Relaxed structures from a DFT study of these cases:
- interstitial Cl in ZrSi2 (Cmcm)
- off-center Cl on Zr's site in ZrSi2 (Cmcm)
- Cl on Si's site in ZrSi2 (Cmcm)

They can include metastable forms and reference structures, such as a clean host or a free molecule. Learned potentials proposed many of the starting structures, and made any amorphous part.

A periodic cell (ClSi144Zr72), relaxed in r2SCAN:
217
Lattice="-11.0661 0 10.9963 -11.0661 0 -10.9963 0 -14.8708 10.9963" pbc="T T T"
Si -12.902 -0.798 -8.244
Si -9.203 -0.799 -8.235
Si -9.219 -3.717 -6.406
Zr -11.059 -1.581 -6.41
Si -11.063 -8.217 -4.58
Zr -12.905 -5.859 -4.585
Zr -9.225 -5.862 -4.575
Si -11.061 -3.723 -4.579
Si -16.589 -0.77 -4.587
Si -12.905 -0.773 -4.583
Si -9.216 -0.779 -4.58
Si -5.53 -0.775 -4.576
Si -16.592 -3.709 -2.758
Si -12.905 -3.708 -2.754
Zr -14.747 -1.577 -2.753
Zr -11.066 -1.578 -2.751
Si -11.07 -6.692 -2.743
Si -9.222 -3.719 -2.744
Si -5.533 -3.717 -2.744
Zr -7.373 -1.58 -2.747
Si -11.099 -8.255 -0.916
Si -7.366 -8.2 -0.916
Si -14.776 -7.921 -0.916
Zr -9.221 -5.863 -0.916
Zr -5.527 -5.863 -0.916
Zr -16.62 -5.827 -0.916
Zr -12.91 -5.839 -0.916
Si -14.754 -3.706 -0.916
Si -11.057 -3.72 -0.916
Si -7.375 -3.727 -0.916
Si -20.234 -0.838 -0.916
Si -16.586 -0.77 -0.916
Si -12.907 -0.766 -0.916
Si -9.226 -0.773 -0.916
Si -5.527 -0.753 -0.916
Si -1.836 -0.778 -0.916
Zr -12.964 -8.971 0.947
Zr -9.201 -9.004 0.915
Si -11.07 -6.692 0.91
Si -7.375 -6.668 0.918
Si -20.281 -3.721 0.922
Si -16.592 -3.709 0.925
Si -12.905 -3.708 0.921
Si -9.222 -3.719 0.911
Si -5.533 -3.717 0.911
Si -1.84 -3.715 0.918
Zr -18.422 -1.592 0.925
Zr -14.747 -1.577 0.92
Zr -11.066 -1.578 0.918
Zr -7.373 -1.58 0.914
Zr -3.687 -1.583 0.916
Si -14.765 -6.549 0.963
Si -10.891 -11.155 1.053
Si -14.806 -11.14 1.206
Zr -11.044 -13.314 2.747
Si -12.866 -11.16 2.734
Si -14.767 -8.176 2.75
Si -11.063 -8.217 2.747
Si -7.376 -8.204 2.746
Zr -9.225 -5.862 2.742
Zr -5.531 -5.859 2.746
Si -11.061 -3.723 2.746
Si -7.376 -3.725 2.744
Si -3.687 -3.724 2.743
Si -12.905 -0.773 2.75
Si -9.216 -0.779 2.747
Si -5.53 -0.775 2.743
Zr -14.743 -13.318 2.761
Zr -7.352 -13.304 2.761
Si -9.184 -11.155 2.77
Si -18.459 -8.193 2.756
Si -3.688 -8.201 2.753
Zr -20.293 -5.861 2.756
Zr -12.905 -5.859 2.753
Zr -1.843 -5.859 2.75
Zr -16.612 -5.849 2.765
Si -22.127 -3.723 2.751
Si -18.445 -3.724 2.761
Si -14.752 -3.718 2.756
Si -16.589 -0.77 2.754
Si -12.898 -14.116 4.577
Si -9.211 -14.115 4.582
Si -18.446 -11.145 4.59
Si -14.754 -11.147 4.594
Si -11.052 -11.149 4.596
Si -7.38 -11.145 4.573
Zr -16.608 -9.001 4.585
Zr -12.913 -9.014 4.576
Zr -9.222 -9.004 4.589
Zr -5.542 -9.001 4.578
Si -18.45 -6.666 4.592
Si -14.757 -6.654 4.588
Si -11.066 -6.672 4.578
Si -7.384 -6.666 4.571
Si -3.691 -6.654 4.576
Si -16.597 -3.711 4.593
Si -12.908 -3.716 4.584
Si -9.219 -3.717 4.573
Si -5.531 -3.711 4.571
Si -1.842 -3.716 4.58
Zr -18.435 -1.577 4.59
Zr -14.751 -1.575 4.585
Zr -11.059 -1.581 4.578
Zr -7.369 -1.577 4.574
Zr -3.685 -1.575 4.579
Zr -18.418 -13.304 6.403
Zr -14.747 -13.301 6.41
Zr -11.063 -13.3 6.411
Zr -7.381 -13.293 6.415
Zr -3.677 -13.318 6.403
Si -20.25 -11.155 6.393
Si -16.592 -11.159 6.412
Si -12.911 -11.159 6.414
Si -9.245 -11.153 6.402
Si -5.586 -11.14 6.388
Si -18.442 -8.204 6.418
Si -14.754 -8.201 6.411
Si -11.075 -8.2 6.411
Si -7.392 -8.193 6.408
Si -3.701 -8.176 6.414
Zr -16.597 -5.859 6.418
Zr -12.909 -5.859 6.413
Zr -9.227 -5.861 6.408
Zr -5.546 -5.849 6.399
Si -18.442 -3.725 6.419
Si -14.753 -3.724 6.421
Si -11.061 -3.723 6.413
Si -7.379 -3.724 6.403
Si -3.686 -3.718 6.408
Si -12.902 -0.798 6.411
Si -9.203 -0.799 6.402
Si -3.74 -11.14 7.957
Si -21.957 -11.155 8.111
Si -16.586 -14.109 8.245
Si -12.907 -14.106 8.245
Si -9.23 -14.114 8.244
Si -5.537 -14.102 8.25
Si -18.417 -11.154 8.243
Si -14.748 -11.152 8.247
Si -11.078 -11.149 8.248
Si -7.435 -11.136 8.209
Zr -20.267 -9.004 8.249
Zr -16.592 -9.01 8.245
Zr -12.915 -9.01 8.245
Zr -9.242 -9.001 8.244
Zr -5.568 -8.974 8.249
Zr -1.898 -8.971 8.217
Si -18.441 -6.668 8.246
Si -14.752 -6.669 8.247
Si -11.071 -6.664 8.246
Si -7.389 -6.652 8.236
Si -3.699 -6.549 8.201
Si -12.906 -3.715 8.246
Si -9.215 -3.721 8.241
Zr -14.753 -1.583 8.247
Zr -11.047 -1.589 8.245
Zr -7.356 -1.592 8.239
Zr -21.954 -13.409 10.08
Zr -18.425 -13.304 10.08
Zr -14.749 -13.299 10.08
Zr -11.071 -13.299 10.08
Zr -7.407 -13.313 10.08
Zr -3.762 -13.192 10.08
Cl -1.615 -11.751 10.08
Si -20.296 -11.172 10.08
Si -16.591 -11.158 10.08
Si -12.917 -11.157 10.08
Si -5.858 -11.167 10.08
Si -9.27 -11.149 10.08
Si -3.708 -10.223 10.08
Si -14.753 -8.201 10.08
Si -11.078 -8.195 10.08
Si -7.415 -8.171 10.08
Zr -12.911 -5.859 10.08
Zr -9.229 -5.857 10.08
Si -14.756 -3.726 10.08
Si -11.064 -3.726 10.08
Si -7.38 -3.72 10.08
Si -20.229 -14.157 11.926
Si -1.829 -14.155 11.914
Si -16.586 -14.109 11.915
Si -12.907 -14.106 11.915
Si -9.23 -14.114 11.916
Si -5.537 -14.102 11.91
Si -18.417 -11.154 11.917
Si -14.748 -11.152 11.913
Si -11.078 -11.149 11.912
Zr -16.592 -9.01 11.915
Zr -12.915 -9.01 11.915
Zr -9.242 -9.001 11.916
Zr -5.568 -8.974 11.91
Si -14.752 -6.669 11.913
Si -11.071 -6.664 11.914
Si -7.389 -6.652 11.924
Zr -11.047 -1.589 11.915
Si -7.435 -11.136 11.951
Zr -11.063 -13.3 13.749
Zr -7.381 -13.293 13.745
Si -16.592 -11.159 13.747
Si -12.911 -11.159 13.746
Si -11.075 -8.2 13.749
Zr -14.747 -13.301 13.75
Si -9.245 -11.153 13.758
Si -5.586 -11.14 13.772
Si -16.594 -14.108 15.585
Si -12.898 -14.116 15.583
Si -9.211 -14.115 15.578
Si -5.528 -14.108 15.572
Si -14.754 -11.147 15.565
Si -11.052 -11.149 15.564
Zr -12.913 -9.014 15.584
Zr -9.222 -9.004 15.571
Si -11.066 -6.672 15.582
Zr -11.044 -13.314 17.412
Si -12.866 -11.16 17.426
Si -12.895 -14.155 19.243
Si -9.163 -14.157 19.23

A periodic cell (ClSi144Zr72), relaxed in r2SCAN:
217
Lattice="-11.0661 0 10.9963 -11.0661 0 -10.9963 0 -14.8708 10.9963" pbc="T T T"
Si -12.91 -0.894 -8.193
Si -9.215 -0.777 -8.238
Si -12.91 -3.714 -6.412
Zr -11.049 -1.583 -6.398
Si -11.035 -8.166 -4.621
Zr -12.91 -5.829 -4.607
Zr -9.209 -5.843 -4.596
Si -11.06 -3.716 -4.581
Si -16.608 -0.774 -4.57
Si -12.91 -0.792 -4.564
Si -9.213 -0.774 -4.57
Si -5.537 -0.761 -4.583
Si -11.057 -6.617 -2.782
Si -12.91 -3.706 -2.752
Si -9.216 -3.707 -2.752
Si -5.534 -3.714 -2.752
Zr -14.759 -1.575 -2.743
Zr -11.061 -1.575 -2.743
Zr -7.371 -1.572 -2.745
Cl -12.91 -10.585 -1.162
Si -1.844 -0.866 -0.957
Zr -11.034 -13.329 -0.87
Si -7.374 -8.192 -0.927
Si -14.761 -8.129 -0.942
Si -11.06 -8.129 -0.942
Zr -5.534 -5.861 -0.922
Zr -16.601 -5.848 -0.921
Zr -12.91 -5.846 -0.928
Zr -9.22 -5.848 -0.921
Si -14.755 -3.716 -0.918
Si -11.065 -3.716 -0.918
Si -7.372 -3.717 -0.919
Si -16.603 -0.767 -0.913
Si -12.91 -0.768 -0.913
Si -9.218 -0.767 -0.913
Si -20.299 -0.749 -0.911
Si -5.522 -0.749 -0.911
Si -12.91 -12.074 0.932
Zr -12.91 -9.084 0.943
Zr -9.211 -8.989 0.898
Si -14.746 -6.653 0.916
Si -11.075 -6.653 0.916
Si -7.379 -6.662 0.91
Si -20.28 -3.721 0.915
Si -16.596 -3.711 0.912
Si -12.91 -3.709 0.914
Si -9.224 -3.711 0.912
Si -5.54 -3.721 0.915
Zr -18.445 -1.576 0.916
Zr -14.755 -1.573 0.916
Zr -11.066 -1.573 0.916
Zr -7.376 -1.576 0.916
Zr -3.701 -1.608 0.92
Si -10.769 -11.163 0.956
Si -18.438 -8.199 2.738
Si -14.75 -8.201 2.741
Si -11.071 -8.201 2.741
Si -7.383 -8.199 2.738
Si -3.692 -8.196 2.741
Zr -20.28 -5.859 2.741
Zr -16.592 -5.855 2.745
Zr -12.91 -5.858 2.749
Zr -9.229 -5.855 2.745
Zr -5.541 -5.859 2.741
Zr -1.844 -5.858 2.743
Si -18.438 -3.722 2.747
Si -14.754 -3.718 2.745
Si -11.067 -3.718 2.745
Si -7.383 -3.722 2.747
Si -16.597 -0.769 2.747
Si -12.91 -0.769 2.747
Si -9.223 -0.769 2.747
Zr -14.756 -13.33 2.786
Zr -11.064 -13.33 2.786
Zr -7.369 -13.302 2.758
Si -9.191 -11.172 2.795
Si -3.695 -3.731 2.751
Si -5.539 -0.777 2.758
Si -12.91 -11.143 3.068
Si -12.91 -14.146 4.6
Si -9.214 -14.114 4.594
Si -14.798 -11.163 4.632
Si -11.023 -11.163 4.632
Si -7.37 -11.152 4.582
Zr -16.598 -9.014 4.578
Zr -12.91 -8.988 4.604
Zr -9.223 -9.014 4.578
Zr -5.546 -9.003 4.556
Si -18.437 -6.665 4.573
Si -14.759 -6.66 4.579
Si -11.062 -6.66 4.579
Si -7.384 -6.665 4.573
Si -3.697 -6.639 4.56
Si -20.276 -3.713 4.578
Si -16.596 -3.711 4.577
Si -12.91 -3.712 4.58
Si -9.225 -3.711 4.577
Si -5.544 -3.713 4.578
Zr -18.439 -1.573 4.581
Zr -14.755 -1.571 4.581
Zr -11.065 -1.571 4.581
Zr -7.382 -1.573 4.581
Zr -3.705 -1.583 4.598
Zr -18.435 -13.303 6.414
Zr -14.757 -13.308 6.429
Zr -11.064 -13.308 6.429
Zr -7.386 -13.303 6.414
Zr -3.689 -13.3 6.403
Si -16.61 -11.163 6.435
Si -12.91 -11.167 6.449
Si -9.211 -11.163 6.435
Si -5.559 -11.156 6.379
Si -1.844 -11.144 6.422
Si -18.438 -8.197 6.404
Si -14.761 -8.194 6.415
Si -11.06 -8.194 6.415
Si -7.383 -8.197 6.404
Si -3.72 -8.166 6.375
Zr -16.596 -5.855 6.409
Zr -12.91 -5.863 6.411
Zr -9.225 -5.855 6.409
Zr -5.545 -5.843 6.4
Si -18.436 -3.715 6.412
Si -14.753 -3.719 6.409
Si -11.068 -3.719 6.409
Si -7.384 -3.715 6.412
Si -3.694 -3.716 6.415
Si -12.91 -0.756 6.42
Si -9.218 -0.761 6.413
Si -3.843 -11.142 8.088
Zr -1.844 -8.886 8.087
Si -5.532 -14.09 8.243
Si -18.42 -11.149 8.234
Si -7.401 -11.149 8.234
Zr -20.279 -8.995 8.228
Zr -16.598 -9.007 8.242
Zr -12.91 -9.007 8.248
Zr -9.222 -9.007 8.242
Zr -5.542 -8.995 8.228
Si -18.442 -6.66 8.236
Si -14.755 -6.661 8.246
Si -11.065 -6.661 8.246
Si -7.379 -6.66 8.236
Si -3.698 -6.617 8.215
Si -12.91 -3.715 8.241
Si -9.221 -3.714 8.245
Si -5.539 -3.707 8.244
Zr -14.764 -1.579 8.234
Zr -11.057 -1.579 8.234
Si -16.602 -14.104 8.255
Si -12.91 -14.11 8.254
Si -9.219 -14.104 8.255
Si -14.752 -11.15 8.256
Si -11.069 -11.15 8.256
Zr -7.384 -1.572 8.251
Si -20.296 -11.155 10.032
Si -5.525 -11.155 10.032
Zr -18.442 -13.287 10.08
Zr -14.755 -13.297 10.082
Zr -11.066 -13.297 10.082
Zr -7.378 -13.287 10.08
Zr -3.72 -13.329 10.127
Si -16.593 -11.156 10.078
Si -12.91 -11.157 10.082
Si -9.227 -11.156 10.078
Si -14.755 -8.201 10.075
Si -11.066 -8.201 10.075
Si -7.381 -8.192 10.069
Zr -12.91 -5.861 10.075
Zr -9.221 -5.861 10.074
Si -14.759 -3.731 10.072
Si -11.062 -3.731 10.072
Si -7.383 -3.717 10.078
Si -1.844 -14.377 11.932
Si -20.279 -14.111 11.925
Si -16.6 -14.102 11.913
Si -12.91 -14.103 11.914
Si -9.22 -14.102 11.913
Si -5.542 -14.111 11.925
Si -18.42 -11.149 11.912
Si -14.751 -11.145 11.908
Si -11.07 -11.145 11.908
Si -7.401 -11.149 11.912
Zr -16.6 -9.004 11.904
Zr -12.91 -9.005 11.909
Zr -9.221 -9.004 11.904
Zr -5.544 -8.989 11.894
Si -14.756 -6.666 11.905
Si -11.064 -6.666 11.905
Si -7.375 -6.662 11.906
Si -12.91 -3.729 11.914
Zr -11.054 -1.608 11.917
Si -3.986 -11.163 11.952
Zr -14.754 -13.294 13.742
Zr -11.067 -13.294 13.742
Si -16.598 -11.155 13.737
Si -12.91 -11.154 13.74
Si -9.222 -11.155 13.737
Si -11.063 -8.196 13.737
Si -11.06 -3.731 13.748
Zr -7.385 -13.302 13.755
Si -5.564 -11.172 13.791
Si -16.595 -14.101 15.577
Si -12.91 -14.103 15.574
Si -9.226 -14.101 15.577
Si -5.541 -14.114 15.59
Si -7.385 -11.152 15.578
Si -14.756 -11.14 15.56
Si -11.065 -11.14 15.56
Zr -12.91 -8.995 15.567
Zr -9.209 -9.003 15.552
Si -11.057 -6.639 15.557
Zr -11.066 -13.3 17.399
Si -9.195 -11.156 17.375
Si -10.912 -11.142 19.084
Si -9.222 -14.09 19.24
Si -12.91 -14.081 19.272

A periodic cell (ClSi144Zr71), relaxed in r2SCAN:
216
Lattice="-11.0661 0 10.9963 -11.0661 0 -10.9963 0 -14.8708 10.9963" pbc="T T T"
Si -12.879 -0.857 -8.208
Si -9.22 -0.768 -8.236
Si -12.912 -3.717 -6.409
Zr -11.047 -1.593 -6.39
Si -11.069 -8.196 -4.586
Zr -12.915 -5.859 -4.582
Zr -9.221 -5.861 -4.574
Si -11.063 -3.729 -4.572
Si -7.372 -3.715 -4.571
Si -16.604 -0.767 -4.581
Si -12.908 -0.783 -4.573
Si -9.208 -0.761 -4.572
Si -5.533 -0.697 -4.545
Si -11.072 -6.657 -2.75
Si -12.909 -3.713 -2.747
Si -9.209 -3.705 -2.746
Si -5.531 -3.71 -2.745
Zr -14.756 -1.577 -2.748
Zr -11.058 -1.575 -2.743
Zr -7.366 -1.564 -2.731
Zr -11.08 -13.302 -0.916
Si -12.523 -10.789 -0.916
Si -14.779 -8.19 -0.916
Si -11.083 -8.186 -0.916
Si -7.383 -8.203 -0.916
Zr -16.605 -5.857 -0.916
Zr -12.919 -5.859 -0.916
Zr -9.223 -5.861 -0.916
Zr -5.531 -5.863 -0.916
Si -14.76 -3.723 -0.916
Si -11.066 -3.722 -0.916
Si -7.374 -3.722 -0.916
Si -20.291 -0.765 -0.916
Si -16.601 -0.768 -0.916
Si -12.909 -0.77 -0.916
Si -9.212 -0.765 -0.916
Si -1.823 -0.839 -0.916
Si -5.478 -0.657 -0.916
Zr -9.227 -9.013 0.915
Si -14.769 -6.661 0.924
Si -11.072 -6.657 0.917
Si -7.379 -6.662 0.911
Si -20.282 -3.728 0.926
Si -16.603 -3.714 0.917
Si -12.909 -3.713 0.914
Si -9.209 -3.705 0.913
Si -5.531 -3.71 0.913
Zr -18.447 -1.578 0.919
Zr -14.756 -1.577 0.916
Zr -11.058 -1.575 0.91
Zr -7.366 -1.564 0.899
Zr -3.681 -1.586 0.928
Si -11.041 -11.154 0.971
Zr -12.938 -8.98 0.957
Si -14.893 -11.104 1.072
Zr -11.084 -13.309 2.744
Zr -7.383 -13.296 2.741
Si -7.386 -8.199 2.738
Si -3.69 -8.196 2.743
Zr -12.915 -5.859 2.749
Zr -9.221 -5.861 2.742
Zr -5.537 -5.862 2.744
Si -11.063 -3.729 2.739
Si -7.372 -3.715 2.738
Si -3.692 -3.724 2.741
Si -16.604 -0.767 2.749
Si -12.908 -0.783 2.74
Si -9.208 -0.761 2.739
Si -5.533 -0.697 2.713
Zr -14.744 -13.296 2.792
Si -12.914 -11.158 2.756
Si -9.205 -11.16 2.765
Si -16.626 -11.132 2.794
Si -18.452 -8.202 2.76
Si -14.783 -8.203 2.768
Si -11.069 -8.196 2.753
Zr -20.285 -5.868 2.758
Zr -16.607 -5.854 2.756
Zr -1.844 -5.862 2.752
Si -22.122 -3.738 2.76
Si -18.445 -3.721 2.757
Si -14.757 -3.722 2.752
Si -12.898 -14.139 4.588
Si -9.217 -14.093 4.588
Si -18.456 -11.145 4.592
Si -14.759 -11.135 4.599
Si -11.075 -11.148 4.584
Si -7.39 -11.145 4.571
Si -3.693 -11.135 4.564
Zr -16.614 -8.997 4.611
Zr -12.913 -9.001 4.593
Zr -9.227 -9.009 4.575
Zr -5.548 -8.997 4.552
Si -18.448 -6.666 4.59
Si -14.76 -6.656 4.588
Si -11.067 -6.661 4.579
Si -7.382 -6.666 4.573
Si -3.694 -6.656 4.576
Si -20.278 -3.72 4.589
Si -16.599 -3.713 4.589
Si -12.912 -3.717 4.576
Si -9.212 -3.72 4.574
Si -5.533 -3.713 4.574
Zr -18.436 -1.572 4.592
Zr -14.764 -1.577 4.579
Zr -11.047 -1.593 4.557
Zr -7.37 -1.572 4.572
Zr -3.698 -1.577 4.584
Zr -18.449 -13.296 6.422
Zr -14.753 -13.298 6.416
Zr -11.061 -13.299 6.42
Zr -7.366 -13.292 6.422
Zr -3.678 -13.296 6.371
Si -16.598 -11.156 6.424
Si -12.908 -11.156 6.418
Si -9.218 -11.156 6.418
Si -5.56 -11.132 6.37
Si -18.452 -8.199 6.426
Si -14.756 -8.196 6.421
Si -11.068 -8.2 6.412
Si -7.386 -8.202 6.403
Si -3.717 -8.203 6.395
Zr -16.603 -5.862 6.42
Zr -12.91 -5.862 6.411
Zr -9.219 -5.868 6.406
Zr -5.541 -5.854 6.407
Si -14.758 -3.724 6.423
Si -11.056 -3.738 6.403
Si -7.379 -3.721 6.406
Si -3.691 -3.722 6.412
Si -12.879 -0.857 6.375
Si -9.22 -0.768 6.403
Si -3.827 -11.104 8.092
Si -16.596 -14.104 8.247
Si -12.908 -14.108 8.248
Si -14.754 -11.148 8.25
Si -11.067 -11.148 8.247
Zr -20.293 -9.013 8.249
Zr -12.909 -9.009 8.249
Zr -9.229 -9.004 8.242
Zr -5.557 -8.984 8.237
Zr -1.872 -8.98 8.206
Si -14.755 -6.663 8.249
Si -11.065 -6.667 8.245
Si -7.382 -6.669 8.239
Si -3.703 -6.661 8.239
Si -12.904 -3.728 8.246
Si -9.216 -3.728 8.237
Si -5.537 -3.714 8.247
Zr -14.747 -1.586 8.235
Zr -11.036 -1.625 8.24
Zr -7.381 -1.578 8.244
Si -9.203 -14.097 8.253
Si -5.393 -13.971 8.303
Si -18.439 -11.15 8.255
Si -7.385 -11.136 8.255
Zr -16.601 -9.008 8.253
Si -18.445 -6.662 8.253
Zr -18.437 -13.306 10.08
Zr -14.751 -13.299 10.08
Zr -11.058 -13.295 10.08
Zr -7.356 -13.283 10.08
Cl -2.619 -12.602 10.08
Si -20.245 -11.165 10.08
Si -16.59 -11.159 10.08
Si -12.906 -11.158 10.08
Si -9.21 -11.153 10.08
Si -5.488 -11.174 10.08
Si -14.755 -8.201 10.08
Si -11.066 -8.201 10.08
Si -7.394 -8.199 10.08
Zr -12.909 -5.868 10.08
Zr -9.221 -5.87 10.08
Si -14.751 -3.726 10.08
Si -11.052 -3.748 10.08
Si -7.381 -3.724 10.08
Si -20.301 -14.109 11.911
Si -16.596 -14.104 11.913
Si -12.908 -14.108 11.912
Si -9.203 -14.097 11.907
Si -5.393 -13.971 11.857
Si -18.439 -11.15 11.905
Si -14.754 -11.148 11.91
Si -11.067 -11.148 11.913
Si -7.385 -11.136 11.905
Zr -16.601 -9.008 11.907
Zr -12.909 -9.009 11.911
Zr -9.229 -9.004 11.918
Zr -5.557 -8.984 11.922
Si -14.755 -6.663 11.911
Si -11.065 -6.667 11.915
Si -7.382 -6.669 11.921
Si -12.904 -3.728 11.914
Zr -11.036 -1.625 11.92
Si -1.873 -14.268 11.956
Zr -14.753 -13.298 13.744
Zr -11.061 -13.299 13.74
Zr -7.366 -13.292 13.738
Si -16.598 -11.156 13.736
Si -12.908 -11.156 13.742
Si -9.218 -11.156 13.742
Si -11.068 -8.2 13.748
Si -16.602 -14.105 15.573
Si -12.898 -14.139 15.572
Si -9.217 -14.093 15.572
Si -5.536 -14.105 15.583
Si -11.075 -11.148 15.576
Zr -12.913 -9.001 15.567
Zr -9.227 -9.009 15.585
Si -11.067 -6.661 15.581
Zr -11.084 -13.309 17.416
Si -12.914 -11.158 17.404
Si -9.205 -11.16 17.394
Si -12.94 -14.268 19.2
Si -9.235 -14.109 19.246
Si -11.041 -11.154 19.189

A periodic cell (ClSi143Zr72), relaxed in r2SCAN:
216
Lattice="-11.0661 0 10.9963 -11.0661 0 -10.9963 0 -14.8708 10.9963" pbc="T T T"
Si -11.064 -3.731 -8.234
Si -12.91 -0.778 -8.228
Si -9.219 -0.765 -8.239
Si -12.91 -3.714 -6.409
Si -9.217 -3.713 -6.412
Zr -11.064 -1.576 -6.405
Si -11.06 -8.191 -4.584
Zr -12.91 -5.856 -4.58
Zr -9.216 -5.856 -4.581
Si -11.063 -3.722 -4.578
Si -16.608 -0.762 -4.58
Si -12.91 -0.769 -4.578
Si -9.213 -0.762 -4.58
Si -5.52 -0.781 -4.582
Si -11.042 -11.079 -2.749
Si -11.061 -6.653 -2.749
Si -12.91 -3.71 -2.749
Si -9.215 -3.71 -2.749
Zr -14.759 -1.572 -2.749
Zr -11.062 -1.572 -2.749
Zr -7.365 -1.574 -2.749
Zr -11.078 -13.239 -0.908
Si -12.91 -11.081 -0.883
Si -9.226 -11.145 -0.908
Si -14.76 -8.191 -0.914
Si -11.06 -8.191 -0.914
Si -7.373 -8.2 -0.915
Zr -16.604 -5.856 -0.917
Zr -12.91 -5.856 -0.919
Zr -9.216 -5.856 -0.917
Zr -5.531 -5.868 -0.915
Si -14.757 -3.722 -0.921
Si -11.063 -3.722 -0.921
Si -7.37 -3.722 -0.918
Si -1.844 -0.957 -0.872
Si -20.301 -0.781 -0.916
Si -16.608 -0.762 -0.918
Si -12.91 -0.769 -0.92
Si -9.213 -0.762 -0.918
Si -5.52 -0.781 -0.916
Si -14.759 -11.135 0.919
Si -11.062 -11.135 0.919
Si -7.378 -11.148 0.917
Zr -12.91 -8.984 0.925
Zr -9.216 -9.001 0.921
Si -14.76 -6.659 0.916
Si -11.06 -6.659 0.916
Si -7.375 -6.665 0.917
Si -20.284 -3.721 0.918
Si -16.604 -3.713 0.914
Si -12.91 -3.714 0.911
Si -9.217 -3.713 0.914
Si -5.537 -3.721 0.918
Si -1.844 -3.734 0.929
Zr -18.446 -1.572 0.916
Zr -14.757 -1.576 0.907
Zr -11.064 -1.576 0.907
Zr -7.374 -1.572 0.916
Zr -3.69 -1.601 0.942
Zr -14.747 -13.298 2.726
Zr -11.074 -13.298 2.726
Zr -7.377 -13.298 2.749
Si -12.91 -11.155 2.744
Si -9.221 -11.157 2.749
Si -18.443 -8.201 2.749
Si -14.759 -8.201 2.75
Si -11.061 -8.201 2.75
Si -7.377 -8.201 2.749
Si -3.693 -8.201 2.749
Zr -16.602 -5.862 2.747
Zr -12.91 -5.869 2.74
Zr -9.219 -5.862 2.747
Si -18.443 -3.722 2.749
Si -14.757 -3.731 2.736
Si -11.064 -3.731 2.736
Si -7.377 -3.722 2.749
Si -16.602 -0.765 2.741
Si -12.91 -0.778 2.73
Si -9.219 -0.765 2.741
Zr -20.285 -5.862 2.751
Zr -5.536 -5.862 2.751
Zr -1.844 -5.869 2.758
Si -3.691 -3.731 2.762
Si -5.536 -0.765 2.757
Si -12.91 -14.109 4.581
Si -9.219 -14.097 4.582
Si -14.754 -11.153 4.577
Si -11.067 -11.153 4.577
Si -18.444 -11.148 4.581
Si -7.377 -11.148 4.581
Si -3.693 -11.135 4.58
Zr -16.6 -9.014 4.581
Zr -12.91 -9.013 4.582
Zr -9.221 -9.014 4.581
Zr -5.538 -9.001 4.578
Si -18.441 -6.665 4.581
Si -14.756 -6.67 4.58
Si -11.065 -6.67 4.58
Si -7.379 -6.665 4.581
Si -3.694 -6.659 4.582
Si -16.603 -3.721 4.58
Si -12.91 -3.734 4.569
Si -9.217 -3.721 4.58
Si -5.538 -3.713 4.585
Zr -18.44 -1.572 4.582
Zr -14.756 -1.601 4.557
Zr -11.065 -1.601 4.557
Zr -7.38 -1.572 4.582
Zr -3.691 -1.576 4.591
Zr -18.465 -13.294 6.418
Zr -14.756 -13.298 6.412
Zr -11.064 -13.298 6.412
Zr -7.356 -13.294 6.418
Zr -3.677 -13.239 6.406
Si -16.603 -11.161 6.414
Si -12.91 -11.161 6.412
Si -9.217 -11.161 6.414
Si -5.529 -11.145 6.407
Si -1.844 -11.081 6.381
Si -18.439 -8.2 6.413
Si -14.755 -8.21 6.412
Si -11.066 -8.21 6.412
Si -7.382 -8.2 6.413
Si -3.694 -8.191 6.413
Zr -16.597 -5.868 6.413
Zr -12.91 -5.877 6.41
Zr -9.224 -5.868 6.413
Zr -5.538 -5.856 6.416
Si -18.436 -3.722 6.416
Si -14.749 -3.739 6.405
Si -11.071 -3.739 6.405
Si -7.384 -3.722 6.416
Si -3.691 -3.722 6.419
Si -12.91 -0.957 6.37
Si -9.235 -0.781 6.414
Si -16.61 -14.099 8.247
Si -12.91 -14.103 8.247
Si -9.21 -14.099 8.247
Si -5.487 -14.11 8.247
Cl -1.844 -13.625 8.247
Si -14.755 -11.153 8.247
Si -11.066 -11.153 8.247
Si -18.447 -11.145 8.247
Si -7.374 -11.145 8.247
Si -3.713 -11.079 8.247
Zr -20.282 -8.99 8.247
Zr -16.598 -9.014 8.247
Zr -12.91 -9.015 8.247
Zr -9.223 -9.014 8.247
Zr -5.539 -8.99 8.247
Zr -1.844 -8.972 8.247
Si -18.439 -6.665 8.247
Si -14.754 -6.676 8.247
Si -11.067 -6.676 8.247
Si -7.382 -6.665 8.247
Si -3.693 -6.653 8.247
Si -16.588 -3.719 8.247
Si -12.91 -3.749 8.247
Si -9.233 -3.719 8.247
Si -5.539 -3.71 8.247
Zr -14.761 -1.63 8.247
Zr -11.06 -1.63 8.247
Zr -7.389 -1.574 8.247
Zr -18.465 -13.294 10.076
Zr -14.756 -13.298 10.082
Zr -11.064 -13.298 10.082
Zr -7.356 -13.294 10.076
Zr -3.677 -13.239 10.089
Si -16.603 -11.161 10.08
Si -12.91 -11.161 10.082
Si -9.217 -11.161 10.08
Si -5.529 -11.145 10.088
Si -14.755 -8.21 10.082
Si -11.066 -8.21 10.082
Si -7.382 -8.2 10.081
Zr -12.91 -5.877 10.085
Zr -9.224 -5.868 10.081
Si -14.749 -3.739 10.089
Si -11.071 -3.739 10.089
Si -7.384 -3.722 10.078
Si -1.844 -14.189 11.869
Si -20.292 -14.115 11.91
Si -16.601 -14.097 11.913
Si -12.91 -14.109 11.914
Si -9.219 -14.097 11.913
Si -5.528 -14.115 11.91
Si -14.754 -11.153 11.917
Si -11.067 -11.153 11.917
Si -7.377 -11.148 11.913
Zr -16.6 -9.014 11.913
Zr -12.91 -9.013 11.913
Zr -9.221 -9.014 11.913
Zr -5.538 -9.001 11.917
Si -14.756 -6.67 11.914
Si -11.065 -6.67 11.914
Si -7.379 -6.665 11.913
Zr -11.065 -1.601 11.938
Zr -7.377 -13.298 13.745
Si -16.599 -11.157 13.745
Si -9.221 -11.157 13.745
Si -5.533 -11.157 13.746
Si -11.061 -8.201 13.745
Zr -14.747 -13.298 13.769
Zr -11.074 -13.298 13.769
Si -12.91 -11.155 13.75
Si -12.91 -14.189 15.622
Si -16.595 -14.115 15.581
Si -9.226 -14.115 15.581
Si -5.535 -14.097 15.578
Si -11.062 -11.135 15.576
Zr -12.91 -8.984 15.57
Zr -9.216 -9.001 15.574
Si -11.06 -6.659 15.579
Zr -11.078 -13.239 17.402
Si -9.226 -11.145 17.403
Si -9.267 -14.11 19.244
